Relaxed structures from a DFT study of interstitial H in amorphous InGaZnO4

They can include metastable forms and reference structures, such as a clean host or a free molecule. Learned potentials proposed many of the starting structures, and made any amorphous part.

A periodic cell (24 Ga, 1 H, 24 In, 96 O and 24 Zn atoms, charge -1), relaxed in r2SCAN:
169
Lattice="12.9229 0 0 0 12.9229 0 0 0 12.9229" pbc="T T T"
O 5.745 0.747 0.04
O 1.956 6.845 0.008
Ga 11.179 1.94 0.077
O 8.257 8.393 0.111
Ga 6.917 4.857 0.155
Ga 12.678 10.709 0.32
In 3.818 0.285 0.714
O 1.576 3.988 0.676
O 8.652 5.409 0.757
O 11.13 9.89 0.76
O 8.232 0.57 0.911
O 10.875 0.21 0.962
Ga 3.374 4.071 1.145
Ga 9.105 7.139 1.331
O 4.894 8.331 1.301
In 6.855 9.153 1.441
O 3.373 10.812 1.471
Ga 0.006 0.627 1.643
Zn 6.621 1.476 1.696
O 12.088 2.386 1.684
O 6.872 3.629 1.679
O 0.263 11.696 1.724
O 1.97 0.784 1.858
Ga 1.978 6.942 1.885
In 9.162 3.748 2.037
In 12.807 4.437 1.955
O 3.416 5.806 2.071
Ga 9.379 0.032 2.27
O 5.084 0.014 2.421
Ga 6.276 11.498 2.549
O 7.37 7.392 2.556
Zn 10.836 9.511 2.644
Zn 2.067 11.74 2.551
O 10.204 7.672 2.716
O 2.313 8.572 2.708
Ga 4.053 9.218 2.669
O 3.572 3.219 2.799
O 0.544 6.283 2.835
O 10.925 4.537 2.951
O 9.5 1.724 3.204
O 10.319 11.551 3.198
O 7.741 12.38 3.34
O 12.699 0.742 3.589
In 1.934 2.106 3.595
Ga 6.709 3.777 3.627
O 6.364 1.98 3.708
O 5.092 10.464 3.669
In 11.42 2.424 3.841
Zn 3.782 4.941 3.762
O 0.445 3.479 3.884
O 8.413 4.403 3.941
Zn 11.019 6.35 3.874
Ga 6.372 6.845 3.995
O 5.661 5.155 4.126
O 12.22 9.666 4.056
Zn 4.854 0.876 4.189
Zn 1.244 9.327 4.169
O 4.814 7.948 4.263
O 1.538 11.266 4.303
In 12.256 11.82 4.379
Zn 8.964 11.277 4.622
Zn 7.916 1.088 4.654
O 8.06 9.6 4.66
O 3.075 0.976 4.783
Zn 1 6.332 4.783
Zn 6.113 9.412 4.981
H 4.902 11.525 4.971
O 2.854 5.569 5.339
O 12.242 5.683 5.479
O 10.376 7.609 5.524
Zn 9.223 3.903 5.646
O 1.657 8.017 5.555
O 7.092 7.23 5.709
Zn 3.568 7.464 5.691
Ga 8.66 8.228 5.708
O 4.925 12.242 5.651
Zn 11.4 9.28 5.758
O 7.864 2.558 5.937
O 11.059 2.912 5.866
Zn 12.879 3.887 5.941
O 10.862 11.425 6.007
In 2.548 12.281 5.974
O 8.109 12.459 5.993
O 1.741 3.068 6.395
O 0.533 12.871 6.432
Ga 2.926 4.415 6.793
Zn 10.991 6.202 6.88
O 5.891 9.82 6.877
O 2.492 10.447 6.906
Zn 6.472 11.765 6.857
Zn 1.263 9.005 7.216
O 4.598 3.757 7.253
O 9.684 4.79 7.401
O 12.339 9.553 7.417
O 8.64 8.689 7.515
O 4.163 7.74 7.618
Zn 4.109 9.87 7.638
In 9.345 12.27 7.639
Ga 7.648 2.082 7.652
In 12.353 11.661 7.74
In 0.971 1.627 7.797
In 6.574 7.999 7.837
O 2.884 0.608 7.866
O 6.219 0.91 7.912
In 10.811 2.75 8.132
O 12.751 3.518 8.139
O 9.246 1.349 8.229
In 4.42 1.95 8.288
O 2.325 5.387 8.258
O 11.329 7.156 8.471
O 12.006 0.866 8.572
Zn 5.829 4.619 8.579
In 10.373 9.03 8.696
O 7.528 11.641 8.686
O 7.445 3.498 8.822
O 7 6.15 8.785
Ga 2.995 7.013 8.886
O 10.549 11.156 8.863
Ga 8.691 4.945 9.014
O 1.47 8.087 8.981
Zn 0.792 4.661 9.283
O 4.119 10.866 9.309
O 0.816 11.667 9.496
Ga 12.719 7.494 9.61
Ga 6.365 12.791 9.649
O 4.685 3.517 9.945
O 10.035 3.667 9.931
O 6.26 8.71 9.886
In 2.842 12.489 9.854
O 4.691 0.735 10.057
O 1.519 1.394 10.129
Zn 8.043 10.562 10.264
O 9.012 8.888 10.353
In 12.562 0.375 10.535
O 0.056 5.974 10.535
O 3.803 6.506 10.469
O 11.857 8.904 10.475
O 8.969 5.913 10.587
Ga 5.115 9.995 10.572
Zn 0.326 10.2 10.585
O 7.358 0.965 10.783
Ga 3.698 4.723 10.894
In 8.777 2.428 11.028
O 1.893 4.252 10.969
In 7.538 7.375 10.953
O 6.306 11.351 11.047
O 10.506 1.037 11.349
In 5.492 2.199 11.505
O 11.965 11.602 11.716
O 7.087 3.538 11.809
O 3.993 9.2 11.792
In 1.694 2.41 12.024
In 10.376 5.238 11.988
O 8.932 11.23 11.959
O 2.965 12.121 11.984
In 10.201 8.976 12.079
Ga 0.905 5.494 12.167
O 6.295 6.463 12.349
Ga 10.31 12.309 12.271
O 1.126 9.864 12.359
Zn 7.308 12.512 12.413
O 0.026 1.283 12.497
O 4.322 4.843 12.646
In 4.241 7.122 12.609
Ga 2.868 10.382 12.661
O 3.61 2.285 12.766
O 12.24 4.78 12.82
O 9.848 3.204 12.893
O 10.532 7.102 12.872

A periodic cell (24 Ga, 1 H, 24 In, 96 O and 24 Zn atoms, charge -1), relaxed in HSE06:
169
Lattice="12.9229 0 0 0 12.9229 0 0 0 12.9229" pbc="T T T"
O 5.752 0.772 0.04
O 1.967 6.847 0.025
Ga 11.188 1.936 0.079
Ga 6.958 4.864 0.148
O 8.272 8.445 0.217
Ga 12.684 10.71 0.298
In 3.817 0.327 0.694
O 1.572 3.99 0.677
O 11.145 9.893 0.748
O 8.678 5.421 0.777
O 8.25 0.548 0.88
O 10.884 0.208 0.954
Ga 3.36 4.107 1.157
O 4.884 8.302 1.309
Ga 9.093 7.164 1.368
In 6.833 9.135 1.49
O 3.343 10.778 1.474
Ga 0.001 0.623 1.645
Zn 6.647 1.47 1.684
O 12.102 2.379 1.677
O 6.914 3.638 1.67
O 0.271 11.701 1.694
O 1.965 0.789 1.851
Ga 1.973 6.941 1.898
In 9.177 3.754 2.049
In 12.818 4.426 1.962
O 3.393 5.8 2.105
Ga 9.382 0.031 2.253
O 5.041 0.001 2.397
Ga 6.228 11.489 2.534
O 7.361 7.379 2.595
Ga 4.023 9.239 2.631
Zn 10.877 9.47 2.619
Zn 2.06 11.75 2.55
O 10.218 7.648 2.741
O 2.308 8.558 2.734
O 3.567 3.222 2.788
O 0.543 6.268 2.843
O 10.942 4.509 2.954
O 9.507 1.723 3.177
O 10.29 11.549 3.189
O 7.707 12.384 3.296
O 12.661 0.718 3.578
In 1.948 2.107 3.571
Ga 6.729 3.764 3.618
O 6.358 1.973 3.674
O 5.048 10.457 3.666
In 11.423 2.41 3.833
Zn 3.798 4.933 3.781
O 0.449 3.445 3.877
O 8.427 4.387 3.939
Zn 11.048 6.333 3.882
Ga 6.376 6.827 4.039
O 5.678 5.13 4.131
O 12.215 9.667 4.055
Zn 4.841 0.868 4.168
Zn 1.247 9.344 4.189
O 4.835 7.926 4.3
O 1.506 11.29 4.304
In 12.217 11.805 4.349
Zn 7.907 1.075 4.634
Zn 8.893 11.253 4.553
O 8.025 9.569 4.667
O 3.061 0.979 4.774
Zn 1.007 6.334 4.797
Zn 6.076 9.409 4.973
H 4.878 11.529 4.966
O 2.856 5.561 5.355
O 12.247 5.676 5.485
O 10.375 7.634 5.546
O 1.652 8.021 5.565
O 4.918 12.251 5.632
Zn 9.221 3.884 5.656
O 7.111 7.195 5.75
Zn 3.561 7.462 5.705
Ga 8.655 8.225 5.728
Zn 11.407 9.298 5.774
O 7.845 2.547 5.908
O 11.067 2.888 5.855
Zn 12.874 3.868 5.943
O 10.896 11.445 6.009
In 2.527 12.299 5.974
O 8.097 12.425 5.957
O 1.736 3.081 6.43
O 0.556 12.9 6.487
Ga 2.919 4.422 6.816
Zn 6.459 11.765 6.843
Zn 10.989 6.217 6.884
O 5.874 9.822 6.871
O 2.511 10.46 6.874
Zn 1.274 9.026 7.228
O 4.584 3.769 7.289
O 9.692 4.8 7.381
O 12.357 9.579 7.423
O 8.631 8.708 7.527
Ga 7.655 2.076 7.625
O 4.147 7.75 7.637
In 9.331 12.229 7.591
Zn 4.099 9.88 7.659
In 12.35 11.674 7.743
In 0.991 1.629 7.823
In 6.564 8.018 7.818
O 2.907 0.632 7.884
O 6.223 0.922 7.911
O 9.251 1.308 8.128
In 10.834 2.67 8.108
O 12.746 3.488 8.163
In 4.438 1.961 8.3
O 2.316 5.4 8.273
O 11.336 7.18 8.47
O 12.019 0.851 8.601
Zn 5.84 4.637 8.595
In 10.359 9.024 8.72
O 7.52 11.644 8.671
O 7.44 3.518 8.756
O 6.985 6.2 8.839
O 10.526 11.137 8.825
Ga 2.983 7.021 8.902
Ga 8.764 4.858 9.017
O 1.465 8.097 8.994
Zn 0.778 4.667 9.287
O 4.093 10.868 9.332
O 0.828 11.683 9.502
Ga 12.71 7.515 9.623
Ga 6.39 12.808 9.64
O 10.009 3.563 9.86
O 6.259 8.743 9.862
In 2.853 12.509 9.86
O 4.696 3.533 9.973
O 4.714 0.745 10.055
O 1.536 1.397 10.142
Zn 8.017 10.524 10.239
O 8.978 8.834 10.364
In 12.589 0.379 10.546
O 0.07 5.994 10.537
O 3.802 6.509 10.479
O 11.834 8.918 10.477
O 9.001 5.836 10.59
Ga 5.117 10.009 10.574
Zn 0.312 10.207 10.57
O 7.375 0.978 10.776
In 7.502 7.276 10.8
Ga 3.696 4.729 10.915
O 1.89 4.266 10.982
O 6.315 11.362 11.034
In 8.799 2.42 11.079
O 10.504 1.04 11.365
In 5.507 2.204 11.498
O 11.975 11.623 11.711
O 7.105 3.534 11.812
O 4.019 9.213 11.808
O 8.968 11.201 11.926
In 1.697 2.43 12.022
O 2.996 12.132 11.992
In 10.368 5.293 12.076
In 10.122 9.01 12.107
Ga 0.904 5.52 12.169
O 6.334 6.461 12.314
O 1.136 9.885 12.336
Ga 10.315 12.31 12.262
Zn 7.305 12.504 12.395
O 0.029 1.312 12.478
In 4.265 7.132 12.596
O 3.611 2.3 12.741
O 4.314 4.877 12.664
Ga 2.873 10.391 12.652
O 9.874 3.221 12.896
O 12.243 4.838 12.85
O 10.512 7.152 12.892

A periodic cell (24 Ga, 24 In, 96 O and 24 Zn atoms), relaxed in r2SCAN:
168
Lattice="12.9229 0 0 0 12.9229 0 0 0 12.9229" pbc="T T T"
O 2.047 6.829 0.036
Ga 11.22 1.983 0.077
Ga 7.076 4.948 0.133
O 5.814 0.779 0.174
Ga 12.72 10.744 0.297
In 3.825 0.33 0.671
O 1.631 3.977 0.694
O 8.827 5.53 0.713
O 8.455 8.644 0.657
O 8.38 0.548 0.794
O 11.184 9.942 0.777
O 10.96 0.229 0.964
Ga 3.427 4.048 1.172
Ga 9.5 7.199 1.245
O 4.9 8.153 1.216
O 3.312 10.832 1.311
Ga 0.019 0.64 1.631
Zn 6.902 1.617 1.583
O 12.114 2.407 1.698
O 7.015 3.759 1.652
O 0.349 11.724 1.688
O 1.947 0.881 1.858
Ga 2.105 6.9 1.918
In 6.84 8.571 1.881
In 9.266 3.885 2.012
In 12.892 4.442 2.001
Ga 9.442 0.031 2.234
O 3.468 5.689 2.172
Ga 4.012 9.364 2.239
Zn 2.161 11.872 2.524
O 4.562 12.905 2.595
O 10.405 7.685 2.737
O 2.425 8.563 2.699
Zn 10.919 9.587 2.657
O 5.648 10.103 2.847
O 3.572 3.115 2.874
O 0.647 6.283 2.853
O 7.316 6.931 2.93
O 11.001 4.573 2.974
O 9.507 1.7 3.176
O 10.262 11.553 3.212
O 7.621 12.434 3.261
Ga 5.854 11.903 3.407
O 6.445 2.033 3.507
O 12.728 0.759 3.608
Ga 6.815 3.853 3.612
Zn 4.613 1.579 3.747
In 1.807 2.004 3.756
In 11.399 2.442 3.833
O 0.431 3.486 3.935
O 8.523 4.381 3.95
Zn 3.789 4.86 3.868
Zn 11.053 6.359 3.957
Zn 1.324 9.353 4.136
O 12.292 9.748 4.086
O 1.674 11.285 4.246
O 5.639 4.979 4.393
Ga 6.302 6.716 4.412
Zn 8.808 11.215 4.486
In 12.35 11.862 4.48
Zn 7.946 1.1 4.597
O 4.91 7.969 4.553
O 7.908 9.527 4.623
Zn 1.006 6.348 4.803
O 3.194 1.058 4.91
Zn 5.885 9.627 5.015
O 5.256 11.656 5.157
O 2.83 5.579 5.384
O 12.24 5.713 5.511
O 10.356 7.674 5.549
O 1.63 8.05 5.555
Zn 9.231 3.887 5.675
Zn 3.514 7.493 5.763
Ga 8.621 8.262 5.751
Zn 11.414 9.314 5.766
O 7.821 2.554 5.874
O 11.067 2.884 5.863
In 2.684 12.232 5.904
O 8.149 12.43 5.915
Zn 12.858 3.91 5.978
O 7.225 7.051 5.987
O 10.934 11.447 6.044
O 1.743 3.064 6.37
O 0.613 12.82 6.371
Ga 2.904 4.42 6.828
Zn 6.491 11.736 6.753
Zn 10.97 6.249 6.896
O 2.528 10.45 6.906
O 5.896 9.813 6.99
Zn 1.269 9.014 7.237
O 4.579 3.781 7.294
O 9.708 4.788 7.374
O 12.353 9.546 7.441
O 8.641 8.818 7.536
Ga 7.653 2.05 7.591
In 9.37 12.22 7.568
In 1.02 1.603 7.748
O 4.124 7.742 7.677
Zn 4.109 9.85 7.701
In 12.385 11.659 7.741
O 2.942 0.586 7.83
O 6.211 0.878 7.848
In 6.556 8.002 7.834
O 9.252 1.311 8.14
In 10.843 2.677 8.094
O 12.765 3.502 8.126
In 4.447 1.959 8.286
O 2.278 5.377 8.289
O 12.059 0.849 8.53
O 11.289 7.148 8.515
Zn 5.845 4.617 8.59
In 10.367 9.045 8.721
O 7.545 11.662 8.659
O 7.455 3.479 8.759
O 6.999 6.155 8.856
Ga 2.954 7.001 8.906
O 10.555 11.169 8.873
Ga 8.759 4.857 8.989
O 1.436 8.074 9.015
Zn 0.745 4.657 9.309
O 4.127 10.9 9.335
O 0.84 11.7 9.48
Ga 6.399 12.81 9.611
Ga 12.678 7.503 9.653
In 2.862 12.527 9.811
O 10.074 3.602 9.873
O 6.23 8.712 9.871
O 4.73 3.508 9.973
O 4.739 0.754 10.064
O 1.561 1.434 10.096
Zn 8.036 10.546 10.189
O 3.838 6.469 10.444
O 8.938 8.848 10.398
In 12.598 0.412 10.516
O 11.806 8.944 10.459
Zn 0.257 10.238 10.524
O 9.025 5.837 10.55
O 12.916 5.964 10.584
Ga 5.147 10.023 10.568
In 7.513 7.25 10.721
O 7.365 0.99 10.79
Ga 3.716 4.688 10.911
O 1.896 4.283 10.983
O 6.346 11.373 11.05
In 8.823 2.439 11.053
O 10.53 1.068 11.347
In 5.56 2.201 11.524
O 11.991 11.651 11.703
O 7.15 3.564 11.831
O 3.998 9.231 11.761
In 10.515 5.31 11.898
O 9.015 11.206 11.907
O 2.948 12.207 11.942
In 1.731 2.43 12.017
In 10.105 9.18 12.104
Ga 0.945 5.523 12.199
O 1.105 9.868 12.27
Ga 10.336 12.359 12.267
O 6.439 6.55 12.354
Zn 7.327 12.506 12.386
O 0.043 1.345 12.459
In 4.287 7.115 12.468
Ga 2.816 10.437 12.49
O 4.361 4.872 12.653
O 10.626 7.245 12.672
O 3.666 2.319 12.757
O 9.91 3.261 12.873
O 12.283 4.865 12.903
